Relaxed point defects in Mg2CdZnO4 (I-42m)

Each is one defect in a periodic cell, named by the atoms that it adds and removes. Nearby atoms may have rearranged, and its site needn't be the most stable one. Unless it was free, the lattice is the bulk crystal's, which may come from another functional.

One interstitial O atom (Cd10Mg20O41Zn10, charge -2), loosely relaxed in r2SCAN:
81
Lattice="-4.7082 0 9.2402 -9.4163 4.7082 0 -7.0622 -7.0622 -4.6201" pbc="T T T"
O -10.505 -3.678 -3.362
O -8.288 -5.765 -3.339
Mg -11.767 -0.019 -2.362
Mg -11.766 -4.751 -2.297
Mg -7.04 -4.666 -2.324
Mg -9.424 -2.401 -2.317
Mg -14.09 -2.347 -2.3
O -12.858 1.314 -1.584
O -12.833 -3.458 -1.271
O -8.153 -3.448 -1.264
O -15.399 -1.271 -1.276
O -10.694 -1.309 -1.289
O -6.011 -1.268 -1.299
O -10.662 -5.931 -1.172
Cd -14.153 -0.007 -0.078
Zn -11.748 -2.379 0.015
Zn -7.066 -2.35 0
Zn -16.448 -2.321 0.043
Cd -9.429 -0.003 -0.043
Cd -4.739 -0.017 -0.033
Zn -11.859 2.299 0.011
Zn -7.089 2.331 0.004
Cd -9.47 4.654 0.018
Cd -14.069 -4.684 0.055
Cd -9.347 -4.698 0.058
O -12.964 1.175 1.053
O -8.157 -1.238 1.246
O -15.412 -3.456 1.273
O -10.644 -3.473 1.289
O -6.207 -3.436 1.311
O -12.833 -1.492 1.304
O -17.567 -1.315 1.32
O -3.416 -0.992 1.285
O -10.418 1.331 1.263
O -5.993 1.273 1.254
O -8.094 3.482 1.254
Mg -4.61 -2.451 2.2
Mg -11.856 0.121 2.174
Mg -11.759 -4.72 2.335
Mg -14.144 -2.393 2.345
Mg -9.41 -2.32 2.31
Mg -7.042 -0.019 2.314
Mg -18.858 -2.369 2.359
Mg -16.523 -0.012 2.384
Mg -2.311 0.078 2.376
Mg -9.317 2.403 2.358
O -5.746 -1.115 3.339
O -10.525 -1.013 3.291
O -10.52 -5.818 3.41
O -17.758 -3.659 3.363
O -13.065 -3.683 3.39
O -8.384 -3.611 3.42
O -15.228 -1.118 3.405
O -8.246 1.117 3.405
O -10.448 3.668 3.4
O -13.007 1.094 3.602
Cd -11.795 -2.29 4.502
Zn -9.442 0.04 4.549
Zn -14.126 -4.774 4.635
Cd -16.483 -2.419 4.627
Cd -7.029 -2.358 4.621
Zn -4.707 -0.028 4.609
Zn -9.447 -4.709 4.657
Zn -14.124 -0.032 4.655
Cd -11.741 2.418 4.657
O -10.57 -3.576 5.804
O -17.744 -1.125 5.838
O -8.339 -1.023 5.79
O -13.048 -1.148 5.891
O -15.19 1.068 5.874
O -10.49 1.076 5.874
O -5.771 1.064 5.9
O -13.062 3.647 5.92
Mg -9.447 -2.306 6.819
Mg -11.792 -0.004 6.884
Mg -7.078 -0.021 6.922
Mg -14.151 2.346 6.936
Mg -9.425 2.331 6.927
O -12.838 1.276 7.943
O -6.016 -1.291 7.99
O -8.148 1.269 7.961

One interstitial Mg atom (Cd10Mg21O40Zn10, charge +2), relaxed in r2SCAN:
81
Lattice="-4.7082 0 9.2402 -9.4163 4.7082 0 -7.0622 -7.0622 -4.6201" pbc="T T T"
O -8.376 -5.782 -3.386
O -10.505 -3.579 -3.335
Mg -11.798 -0.009 -2.564
Mg -14.167 -2.394 -2.37
Mg -11.779 -4.713 -2.342
Mg -7.13 -4.709 -2.326
Mg -9.452 -2.312 -2.265
O -10.696 -5.943 -1.255
O -12.897 -3.456 -1.293
O -15.474 -1.337 -1.328
O -8.17 -3.414 -1.234
O -5.97 -1.285 -1.238
O -10.755 -1.148 -1.168
O -12.814 1.131 -1.155
Cd -9.403 -4.731 0.015
Zn -11.794 -2.607 -0.008
Zn -16.534 -2.412 -0.017
Zn -7.066 -2.353 0.006
Cd -14.494 -0.04 0.004
Mg -11.777 -0.008 0.009
Cd -9.064 0.021 -0.017
Cd -4.725 0.05 -0.021
Zn -7.031 2.408 -0.034
Zn -11.783 2.591 -0.004
O -15.364 -3.394 1.232
O -12.801 -1.147 1.18
O -10.749 1.128 1.176
O -6.008 1.284 1.236
O -8.2 3.382 1.22
O -10.683 -3.445 1.281
O -6.012 -3.398 1.325
O -17.533 -1.265 1.257
O -8.123 -1.306 1.323
O -3.468 -1.244 1.268
Mg -11.797 -4.705 2.331
Mg -18.835 -2.319 2.319
Mg -14.093 -2.315 2.284
Mg -7.038 0.014 2.338
Mg -2.376 0.027 2.323
Mg -9.468 2.306 2.275
Mg -9.429 -2.368 2.361
Mg -4.705 -2.331 2.355
Mg -16.504 0.008 2.368
Mg -11.762 -0.008 2.586
O -17.735 -3.607 3.324
O -15.166 -1.056 3.349
O -8.386 1.047 3.339
O -10.533 3.589 3.323
O -10.519 -5.772 3.364
O -13.039 -3.573 3.364
O -8.344 -3.624 3.412
O -5.771 -1.042 3.382
O -13.039 1.136 3.434
O -10.498 -1.146 3.47
Cd -11.767 -7.028 4.632
Zn -14.138 -4.658 4.621
Zn -9.457 -4.706 4.62
Cd -16.437 -2.378 4.554
Cd -7.07 -2.29 4.588
Zn -14.118 0.009 4.638
Zn -4.705 0.049 4.634
Cd -7.127 2.323 4.59
Cd -11.79 -2.41 4.728
Zn -9.38 -0.036 4.67
Cd -11.764 2.408 4.702
O -17.777 -1.151 5.806
O -15.212 1.127 5.838
O -13.06 -1.065 5.919
O -8.321 -1.113 5.945
O -10.454 1.098 5.864
O -5.816 1.126 5.862
O -13.051 3.684 5.889
O -10.479 -3.66 5.952
Mg -11.711 0.002 6.89
Mg -7.061 0.042 6.925
Mg -14.126 2.386 6.895
Mg -9.385 2.384 6.911
Mg -9.39 -2.392 6.986
O -12.796 1.323 7.899
O -5.972 -1.247 7.966
O -8.137 1.305 7.99

One interstitial Cd atom (Cd11Mg20O40Zn10, charge +2), relaxed in r2SCAN:
81
Lattice="-4.7082 0 9.2402 -9.4163 4.7082 0 -7.0622 -7.0622 -4.6201" pbc="T T T"
O -8.413 -5.863 -3.388
O -10.512 -3.598 -3.361
O -13.033 -1.083 -3.224
Mg -14.13 -2.568 -2.364
Mg -11.564 0.03 -2.38
Mg -7.247 -4.763 -2.34
Mg -11.754 -4.721 -2.301
Mg -9.415 -2.359 -2.296
O -15.536 -1.457 -1.372
O -12.681 1.42 -1.406
O -10.678 -5.98 -1.25
Cd -14.105 -0.019 -1.301
O -12.828 -3.457 -1.225
O -8.164 -3.449 -1.237
O -10.659 -1.258 -1.235
O -5.997 -1.255 -1.244
Cd -9.433 -4.728 0.019
Zn -11.7 -2.4 -0.01
Zn -7.121 -2.311 -0.019
Cd -9.386 0.022 0.019
Cd -4.72 0.028 0.008
Zn -7.06 2.306 -0.036
Zn -11.725 2.401 0.048
Cd -9.418 4.703 0.005
Zn -16.53 -2.43 0.071
O -8.182 3.356 1.193
O -15.385 -3.467 1.285
O -10.632 -3.431 1.298
O -17.573 -1.278 1.284
O -3.472 -1.28 1.253
O -8.149 -1.247 1.287
O -10.695 1.253 1.269
O -5.976 1.293 1.26
O -6.162 -3.309 1.43
Cd -14.151 -0.046 1.361
O -12.7 -1.461 1.451
Mg -18.843 -2.376 2.326
Mg -2.384 -0.036 2.331
Mg -7.085 0.058 2.321
Mg -9.445 2.367 2.313
Mg -11.691 -4.703 2.37
Mg -14.088 -2.584 2.438
Mg -9.384 -2.343 2.363
Mg -4.764 -2.18 2.389
Mg -16.676 0.009 2.433
Mg -11.589 -0.044 2.405
O -13.076 1.044 3.233
O -15.194 -1.091 3.291
O -10.442 -5.803 3.428
O -17.744 -3.613 3.385
O -5.827 -0.967 3.429
O -8.346 1.14 3.365
O -10.541 3.596 3.394
O -12.958 -3.717 3.508
O -8.393 -3.594 3.522
O -10.421 -1.118 3.491
Zn -14.189 -4.754 4.65
Cd -16.497 -2.359 4.633
Zn -14.074 -0.03 4.603
Zn -9.374 0.087 4.65
Cd -11.83 2.332 4.613
Zn -9.441 -4.731 4.709
Cd -11.709 -2.393 4.691
Cd -7.054 -2.28 4.658
Zn -4.699 0.065 4.668
Cd -7.036 2.323 4.651
O -15.11 1.122 5.781
O -13.041 -1.111 5.861
O -8.277 -0.961 5.878
O -10.553 1.092 5.866
O -5.738 1.14 5.939
O -13.035 3.635 5.867
O -10.468 -3.67 6.072
Mg -9.379 -2.159 6.89
Mg -11.797 0.001 6.924
Mg -9.458 2.338 6.926
Mg -14.113 2.386 6.929
Mg -7.014 0.06 6.97
O -5.969 -1.26 7.991
O -12.87 1.265 7.959
O -8.177 1.289 7.977

One interstitial Cd atom (Cd11Mg20O40Zn10, charge +1, atomic moments summing to 0.6 μB), relaxed in r2SCAN:
81
Lattice="-4.7082 0 9.2402 -9.4163 4.7082 0 -7.0622 -7.0622 -4.6201" pbc="T T T"
Cd -16.474 -2.353 -4.596
O -8.425 -5.858 -3.386
O -10.516 -3.604 -3.359
O -13.035 -1.088 -3.23
Mg -14.128 -2.567 -2.363
Mg -11.567 0.029 -2.389
Mg -7.245 -4.762 -2.342
Mg -11.75 -4.727 -2.298
Mg -9.417 -2.363 -2.299
O -12.647 1.454 -1.467
O -15.566 -1.489 -1.433
Cd -14.099 -0.018 -1.276
O -10.675 -5.984 -1.246
O -12.823 -3.463 -1.227
O -8.164 -3.445 -1.24
O -10.662 -1.263 -1.244
O -6 -1.257 -1.247
Cd -14.099 -4.728 0.032
Cd -9.42 -4.729 0.02
Zn -11.714 -2.385 0.001
Zn -7.107 -2.327 -0.004
Cd -9.403 0.022 0.015
Cd -4.72 0.014 0.007
Zn -7.06 2.294 -0.035
Zn -11.736 2.393 0.028
Zn -16.512 -2.413 0.052
O -8.174 3.344 1.192
O -15.391 -3.469 1.287
O -10.624 -3.439 1.292
O -17.569 -1.286 1.288
O -3.469 -1.281 1.255
O -8.157 -1.236 1.281
Cd -14.148 -0.04 1.328
O -10.697 1.263 1.268
O -5.972 1.286 1.262
O -6.194 -3.274 1.49
O -12.666 -1.49 1.502
Mg -18.839 -2.376 2.331
Mg -2.381 -0.041 2.335
Mg -7.087 0.055 2.321
Mg -9.446 2.369 2.315
Mg -11.69 -4.7 2.37
Mg -14.088 -2.577 2.435
Mg -9.383 -2.342 2.357
Mg -4.765 -2.18 2.397
Mg -16.673 0.007 2.438
Mg -11.59 -0.041 2.403
O -13.073 1.045 3.235
O -15.194 -1.094 3.293
O -10.444 -5.805 3.429
O -17.747 -3.621 3.388
O -5.825 -0.956 3.439
O -8.342 1.145 3.366
O -10.547 3.588 3.4
O -12.966 -3.726 3.507
O -8.403 -3.596 3.524
O -10.41 -1.109 3.491
Zn -14.195 -4.755 4.649
Cd -16.496 -2.354 4.632
Zn -14.072 -0.032 4.593
Cd -11.836 2.329 4.615
Zn -9.445 -4.731 4.716
Cd -11.708 -2.391 4.678
Cd -7.057 -2.284 4.657
Zn -9.375 0.096 4.651
Zn -4.696 0.07 4.677
O -15.102 1.121 5.777
O -13.042 -1.116 5.857
O -8.277 -0.95 5.875
O -10.556 1.09 5.874
O -5.741 1.144 5.943
O -13.037 3.638 5.877
O -10.473 -3.666 6.066
Mg -9.379 -2.161 6.885
Mg -11.802 -0.005 6.923
Mg -9.459 2.339 6.927
Mg -14.116 2.386 6.932
Mg -7.013 0.061 6.973
O -5.955 -1.244 7.996
O -12.872 1.261 7.956
O -8.183 1.286 7.978

One interstitial Zn atom (Cd10Mg20O40Zn11, charge +2), relaxed in r2SCAN:
81
Lattice="-4.7082 0 9.2402 -9.4163 4.7082 0 -7.0622 -7.0622 -4.6201" pbc="T T T"
O -8.372 -5.787 -3.386
O -10.503 -3.588 -3.34
Mg -11.796 -0.007 -2.546
Mg -14.161 -2.389 -2.367
Mg -11.778 -4.713 -2.34
Mg -7.124 -4.714 -2.329
Mg -9.435 -2.329 -2.281
O -10.695 -5.944 -1.254
O -12.894 -3.452 -1.29
O -15.466 -1.334 -1.322
O -8.164 -3.42 -1.236
O -5.977 -1.28 -1.238
O -10.744 -1.17 -1.193
O -12.825 1.158 -1.184
Cd -9.403 -4.73 0.016
Zn -11.79 -2.596 -0.008
Zn -16.533 -2.407 -0.013
Zn -7.066 -2.354 0.005
Cd -14.474 -0.036 0.004
Zn -11.777 -0.001 0.008
Cd -9.085 0.017 -0.02
Cd -4.727 0.047 -0.019
Zn -7.031 2.404 -0.031
Zn -11.782 2.589 0
O -15.369 -3.401 1.232
O -12.809 -1.169 1.206
O -10.74 1.157 1.201
O -6.007 1.284 1.239
O -8.192 3.389 1.222
O -10.682 -3.441 1.28
O -6.008 -3.402 1.319
O -17.532 -1.264 1.259
O -8.126 -1.303 1.317
O -3.469 -1.245 1.269
Mg -11.794 -4.706 2.329
Mg -18.833 -2.321 2.317
Mg -14.109 -2.33 2.297
Mg -7.039 0.013 2.337
Mg -2.375 0.025 2.324
Mg -9.449 2.322 2.29
Mg -9.426 -2.365 2.359
Mg -4.707 -2.333 2.353
Mg -16.503 0.009 2.366
Mg -11.763 -0.006 2.57
O -17.736 -3.609 3.326
O -8.379 1.05 3.343
O -10.531 3.593 3.328
O -10.516 -5.773 3.362
O -13.041 -3.582 3.364
O -8.343 -3.622 3.41
O -15.172 -1.06 3.353
O -5.773 -1.045 3.381
O -13.042 1.13 3.428
O -10.496 -1.138 3.461
Cd -11.763 -7.03 4.628
Zn -14.138 -4.671 4.617
Zn -9.453 -4.707 4.618
Cd -16.445 -2.379 4.563
Cd -7.068 -2.295 4.591
Zn -14.121 0.007 4.637
Zn -4.704 0.045 4.632
Cd -7.116 2.324 4.596
Cd -11.787 -2.406 4.713
Zn -9.382 -0.031 4.667
Cd -11.768 2.403 4.694
O -17.775 -1.142 5.812
O -15.212 1.123 5.841
O -10.483 -3.657 5.942
O -13.057 -1.069 5.912
O -8.321 -1.11 5.938
O -10.46 1.097 5.863
O -5.811 1.121 5.864
O -13.05 3.68 5.888
Mg -11.72 0.004 6.891
Mg -7.06 0.038 6.924
Mg -14.126 2.384 6.896
Mg -9.39 2.378 6.911
Mg -9.409 -2.376 6.97
O -12.803 1.321 7.906
O -5.972 -1.25 7.967
O -8.14 1.299 7.988

O in place of one Mg atom (Cd10Mg19O41Zn10, charge +2), loosely relaxed in r2SCAN:
80
Lattice="-4.7082 0 9.2402 -9.4163 4.7082 0 -7.0622 -7.0622 -4.6201" pbc="T T T"
O -8.52 -5.906 -3.52
O -10.5 -3.619 -3.386
Mg -9.459 -2.3 -2.411
Mg -11.773 -4.696 -2.313
Mg -14.129 -2.371 -2.324
Mg -11.771 0.005 -2.294
O -7.098 -4.268 -2.208
O -7.968 -3.379 -1.372
O -10.69 -5.965 -1.255
O -12.848 -3.429 -1.255
O -10.669 -1.288 -1.266
O -5.973 -1.191 -1.193
O -12.857 1.267 -1.231
O -15.281 -1.426 -1.069
Cd -9.382 -4.758 -0.038
Zn -16.5 -2.375 0.038
Zn -11.767 -2.359 -0.009
Cd -14.1 -0.023 0.026
Cd -9.423 0.02 -0.009
Cd -0.023 0 0.016
Zn -11.754 2.359 0.017
Zn -7.081 2.355 -0.004
Zn -6.928 -2.24 0.111
Cd -4.665 0.074 0.064
O -10.636 -3.466 1.196
O -8.16 -1.281 1.246
O -8.156 3.446 1.243
O -15.408 -3.44 1.271
O -5.964 -3.446 1.265
O -17.573 -1.268 1.27
O -12.808 -1.291 1.279
O -3.443 -1.288 1.256
O -10.679 1.276 1.261
O -5.999 1.293 1.27
Mg -11.78 -4.71 2.258
Mg -18.867 -2.384 2.28
Mg -9.418 -2.369 2.299
Mg -4.698 -2.361 2.332
Mg -14.137 -2.341 2.292
Mg -16.465 0.001 2.309
Mg -11.743 0.002 2.316
Mg -7.079 0.014 2.319
Mg -2.372 -0.027 2.341
Mg -9.417 2.368 2.318
O -10.532 -5.8 3.34
O -13.048 -3.632 3.328
O -17.775 -3.613 3.361
O -8.344 -3.629 3.381
O -15.213 -1.082 3.376
O -10.492 -1.127 3.384
O -5.805 -1.087 3.353
O -13.035 1.063 3.362
O -8.355 1.079 3.373
O -10.504 3.632 3.389
Zn -9.287 -4.901 4.461
Cd -11.863 -2.311 4.541
Zn -14.15 -4.703 4.564
Cd -16.491 -2.37 4.603
Cd -7.057 -2.34 4.634
Zn -14.137 0.024 4.612
Zn -9.425 -0.001 4.624
Zn -4.732 0 4.608
Cd -11.779 2.341 4.62
Cd -7.078 2.365 4.604
O -13.066 3.618 5.847
O -13.028 -1.058 5.866
O -8.377 -1.122 5.886
O -17.784 -1.047 5.883
O -15.218 1.072 5.877
O -10.509 1.077 5.865
O -5.813 1.081 5.854
O -10.895 -3.54 6.26
Mg -11.773 0.032 6.94
Mg -7.081 0 6.908
Mg -14.135 2.356 6.922
Mg -9.457 2.357 6.917
Mg -9.392 -2.272 7.081
O -8.173 1.282 7.941
O -6.005 -1.277 7.974
O -12.867 1.286 7.982

O in place of one Mg atom (Cd10Mg19O41Zn10, charge -2), loosely relaxed in r2SCAN:
80
Lattice="-4.7082 0 9.2402 -9.4163 4.7082 0 -7.0622 -7.0622 -4.6201" pbc="T T T"
Cd -16.429 -2.299 -4.522
O -8.646 -6.047 -3.63
O -10.587 -3.597 -3.475
Mg -11.713 -4.74 -2.354
Mg -14.041 -2.434 -2.351
Mg -9.488 -2.369 -2.376
Mg -11.822 0.017 -2.368
O -8.276 -3.869 -1.783
O -10.707 -6.037 -1.266
O -12.772 -3.515 -1.271
O -10.78 -1.245 -1.322
O -5.872 -1.212 -1.216
O -12.799 1.305 -1.247
O -15.188 -1.56 -1.132
O -8.449 -2.746 -0.723
Cd -14.164 -0.015 -0.154
Cd -9.39 -4.764 -0.046
Cd -14.095 -4.653 0.041
Zn -16.454 -2.391 -0.017
Zn -11.765 -2.357 -0.016
Cd -9.425 -0.118 -0.03
Cd -4.532 0.029 0.047
Zn -7.058 2.276 -0.036
Zn -11.699 2.355 0.018
Zn -6.858 -2.159 0.176
O -10.67 -3.455 1.229
O -5.914 -3.465 1.246
O -17.568 -1.322 1.236
O -12.844 -1.258 1.219
O -5.937 1.245 1.232
O -8.099 3.369 1.224
O -15.404 -3.467 1.314
O -3.438 -1.378 1.299
O -10.636 1.227 1.256
O -8.106 -1.165 1.374
Mg -16.448 -0.035 2.226
Mg -11.736 -4.689 2.318
Mg -18.86 -2.388 2.274
Mg -9.398 -2.36 2.283
Mg -14.099 -2.343 2.275
Mg -2.355 -0.061 2.327
Mg -11.753 -0.035 2.297
Mg -9.386 2.334 2.308
Mg -4.696 -2.411 2.352
Mg -7.011 0.061 2.381
O -8.273 -3.658 3.248
O -10.479 -5.816 3.334
O -17.8 -3.684 3.3
O -13.018 -3.597 3.339
O -15.197 -1.085 3.318
O -10.494 -1.108 3.359
O -5.781 -1.118 3.382
O -13.024 1.03 3.372
O -8.299 1.122 3.419
O -10.502 3.565 3.374
Cd -16.525 -2.366 4.488
Zn -14.122 -4.667 4.581
Zn -9.38 -4.719 4.558
Cd -7.134 -2.38 4.596
Zn -14.129 -0.037 4.609
Zn -9.401 -0.043 4.602
Zn -4.715 -0.019 4.628
Cd -11.767 2.303 4.618
Cd -11.74 -2.462 4.73
O -10.133 -3.408 5.682
O -17.73 -1.129 5.81
O -15.223 1.074 5.832
O -13.054 -1.102 5.857
O -8.231 -1.003 5.875
O -10.522 1.019 5.857
O -5.74 1.105 5.879
O -13.052 3.574 5.855
Mg -9.317 -2.274 6.946
Mg -11.766 -0.069 6.937
Mg -14.13 2.31 6.926
Mg -9.447 2.303 6.891
Mg -6.978 0.03 6.968
O -8.155 1.289 7.907
O -5.918 -1.287 7.99
O -12.867 1.2 7.967

O in place of one Mg atom (Cd10Mg19O41Zn10, charge +1, atomic moments summing to 0.9 μB), loosely relaxed in r2SCAN:
80
Lattice="-4.7082 0 9.2402 -9.4163 4.7082 0 -7.0622 -7.0622 -4.6201" pbc="T T T"
O -8.549 -5.933 -3.523
O -10.497 -3.615 -3.386
Mg -9.45 -2.298 -2.411
Mg -11.759 -4.707 -2.315
Mg -14.114 -2.388 -2.321
Mg -11.777 0.009 -2.291
O -7.082 -4.21 -2.207
O -7.983 -3.326 -1.364
O -10.682 -5.974 -1.252
O -12.825 -3.445 -1.262
O -10.668 -1.283 -1.269
O -5.967 -1.173 -1.181
O -12.862 1.266 -1.233
O -15.252 -1.465 -1.069
Cd -9.356 -4.739 -0.068
Cd -14.14 -4.682 -0.01
Zn -16.505 -2.39 0.033
Zn -11.768 -2.357 -0.008
Cd -14.123 -0.015 0.013
Cd -9.424 0.017 -0.007
Cd -0.021 0.001 0.031
Zn -11.755 2.363 0.012
Zn -7.076 2.351 -0.004
Zn -6.937 -2.237 0.104
Cd -4.641 0.071 0.069
O -10.626 -3.47 1.191
O -8.15 3.433 1.246
O -15.413 -3.455 1.285
O -5.983 -3.445 1.272
O -17.583 -1.26 1.264
O -12.818 -1.286 1.272
O -8.16 -1.272 1.257
O -3.456 -1.311 1.27
O -10.679 1.271 1.261
O -5.991 1.289 1.269
Mg -11.773 -4.709 2.254
Mg -18.868 -2.378 2.275
Mg -9.421 -2.367 2.297
Mg -4.711 -2.37 2.334
Mg -14.139 -2.347 2.284
Mg -16.478 -0.004 2.308
Mg -11.755 0.001 2.309
Mg -7.073 0.018 2.321
Mg -2.376 -0.048 2.339
Mg -9.418 2.361 2.319
O -10.529 -5.797 3.344
O -13.037 -3.627 3.321
O -17.78 -3.614 3.355
O -8.35 -3.626 3.39
O -15.222 -1.088 3.369
O -10.494 -1.117 3.374
O -5.809 -1.089 3.359
O -13.046 1.058 3.36
O -8.347 1.08 3.376
O -10.513 3.607 3.388
Zn -9.3 -4.892 4.479
Cd -11.854 -2.313 4.544
Zn -14.142 -4.699 4.56
Cd -16.492 -2.378 4.598
Cd -7.063 -2.337 4.644
Zn -14.144 0.015 4.611
Zn -9.425 0.001 4.622
Zn -4.729 0.001 4.61
Cd -11.791 2.331 4.62
O -17.778 -1.055 5.88
O -13.029 -1.051 5.861
O -8.379 -1.115 5.89
O -15.224 1.073 5.876
O -10.514 1.074 5.864
O -5.811 1.083 5.853
O -13.068 3.614 5.852
O -10.866 -3.479 6.245
Mg -11.773 0.026 6.942
Mg -7.075 0.003 6.918
Mg -9.453 2.348 6.919
Mg -14.142 2.357 6.927
Mg -9.402 -2.269 7.087
O -8.173 1.28 7.939
O -5.998 -1.274 7.971
O -12.869 1.282 7.981

O in place of one Mg atom (Cd10Mg19O41Zn10, charge -1, atomic moments summing to 0.9 μB), loosely relaxed in r2SCAN:
80
Lattice="-4.7082 0 9.2402 -9.4163 4.7082 0 -7.0622 -7.0622 -4.6201" pbc="T T T"
Cd -7.016 -6.978 -4.504
O -8.559 -5.934 -3.502
O -10.543 -3.622 -3.415
Mg -9.494 -2.319 -2.418
Mg -11.736 -4.757 -2.347
Mg -14.048 -2.421 -2.334
Mg -11.799 0.012 -2.333
O -7.737 -3.842 -2.219
O -10.688 -6.018 -1.251
O -12.77 -3.511 -1.269
O -10.716 -1.262 -1.283
O -5.967 -1.266 -1.242
O -12.803 1.308 -1.237
O -8.335 -3.213 -1.057
O -15.188 -1.556 -1.104
Cd -14.155 -0.018 -0.131
Cd -14.116 -4.664 0.011
Zn -16.457 -2.401 -0.004
Zn -11.786 -2.356 -0.011
Cd -9.45 -0.021 -0.01
Cd -4.625 -0.004 0.01
Zn -7.066 2.298 -0.013
Zn -11.717 2.38 0.018
Cd -9.468 -4.826 0.067
Zn -6.944 -2.252 0.113
O -5.947 -3.464 1.234
O -10.662 -3.437 1.241
O -12.833 -1.256 1.234
O -5.962 1.226 1.238
O -8.11 3.39 1.238
O -15.398 -3.48 1.317
O -17.56 -1.325 1.259
O -8.151 -1.251 1.273
O -3.456 -1.33 1.281
O -10.662 1.264 1.271
Mg -11.752 -4.689 2.325
Mg -18.852 -2.398 2.307
Mg -9.42 -2.355 2.331
Mg -4.712 -2.393 2.329
Mg -14.102 -2.346 2.276
Mg -2.358 -0.057 2.332
Mg -16.446 -0.038 2.26
Mg -11.766 -0.011 2.31
Mg -7.057 0.01 2.334
Mg -9.394 2.353 2.321
O -10.478 -5.804 3.341
O -17.778 -3.677 3.341
O -8.276 -3.648 3.276
O -15.191 -1.091 3.344
O -13.028 -3.603 3.35
O -10.499 -1.078 3.368
O -5.806 -1.112 3.368
O -13.045 1.059 3.369
O -8.312 1.093 3.386
O -10.514 3.575 3.386
Cd -16.496 -2.377 4.534
Zn -14.121 -4.685 4.587
Zn -9.369 -4.732 4.576
Cd -7.129 -2.37 4.624
Zn -14.141 0.001 4.614
Zn -9.405 -0.024 4.619
Zn -4.737 -0.025 4.623
Cd -11.778 2.313 4.63
Cd -11.757 -2.424 4.701
O -10.166 -3.409 5.667
O -17.712 -1.123 5.836
O -13.055 -1.066 5.861
O -8.255 -1.004 5.897
O -10.512 1.045 5.873
O -15.223 1.091 5.863
O -5.752 1.111 5.87
O -13.055 3.598 5.861
Mg -9.339 -2.291 6.946
Mg -11.777 -0.022 6.926
Mg -14.137 2.348 6.941
Mg -9.432 2.312 6.918
Mg -6.99 0.037 6.965
O -5.919 -1.244 8.02
O -12.87 1.234 7.975
O -8.158 1.268 7.955

O in place of one Cd atom (Cd9Mg20O41Zn10, charge +2), loosely relaxed in r2SCAN:
80
Lattice="-4.7082 0 9.2402 -9.4163 4.7082 0 -7.0622 -7.0622 -4.6201" pbc="T T T"
O -8.345 -6.212 -3.792
O -10.441 -3.708 -3.369
Mg -6.965 -4.733 -2.353
Mg -11.761 -4.731 -2.303
Mg -9.4 -2.393 -2.308
Mg -14.11 -2.342 -2.337
Mg -11.731 0.013 -2.284
O -10.652 -6.013 -1.287
O -8.133 -3.554 -1.328
O -12.835 -3.431 -1.278
O -15.403 -1.295 -1.275
O -10.668 -1.298 -1.259
O -6.017 -1.305 -1.265
O -12.801 1.324 -1.241
O -8.141 1.27 -1.202
Cd -14.129 -4.677 -0.025
Cd -9.413 -4.741 0.022
Zn -16.489 -2.354 0
Zn -11.766 -2.359 -0.003
Zn -7.093 -2.414 -0.032
Cd -14.121 -0.009 -0.019
Cd -9.417 -0.035 0.022
Cd -4.779 -0.018 -0.014
O -0.468 -0.025 -0.006
Zn -7.072 2.366 0.037
Zn -11.869 2.274 0.156
O -6.015 -3.489 1.232
O -10.681 -3.441 1.242
O -12.848 -1.261 1.243
O -8.138 -1.315 1.244
O -15.401 -3.42 1.259
O -17.567 -1.309 1.28
O -3.554 -1.313 1.266
O -10.687 1.255 1.279
O -6 1.264 1.276
O -8.081 3.359 1.318
Mg -11.77 -4.697 2.316
Mg -9.42 -2.368 2.318
Mg -4.795 -2.4 2.334
Mg -14.13 -2.317 2.31
Mg -2.426 -0.144 2.315
Mg -16.482 -0.035 2.329
Mg -7.098 -0.018 2.322
Mg -9.428 2.355 2.327
Mg -18.851 -2.358 2.366
Mg -11.78 -0.014 2.35
O -10.434 -5.697 3.351
O -17.762 -3.621 3.411
O -13.038 -3.603 3.363
O -8.319 -3.63 3.393
O -15.205 -1.075 3.42
O -10.486 -1.091 3.388
O -5.816 -1.08 3.385
O -13.07 1.083 3.385
O -8.349 1.076 3.39
O -10.52 3.622 3.38
Zn -14.225 -4.639 4.464
Zn -9.396 -4.728 4.626
Cd -11.773 -2.332 4.645
Zn -9.426 0.001 4.649
Zn -4.716 0.004 4.615
Cd -11.819 2.359 4.648
Cd -16.465 -2.368 4.657
Cd -7.062 -2.346 4.654
Zn -14.145 0.034 4.677
O -10.465 -3.618 5.863
O -17.711 -1.054 5.893
O -13.068 -1.086 5.892
O -8.295 -1.053 5.93
O -10.538 1.08 5.876
O -5.79 1.106 5.867
O -13.072 3.66 5.916
O -15.179 1.182 5.976
Mg -9.407 -2.337 6.937
Mg -11.797 -0.005 6.944
Mg -7.113 0.143 6.918
Mg -9.485 2.389 6.902
Mg -14.057 2.407 7.025
O -8.251 1.297 7.971
O -5.976 -0.921 8.364
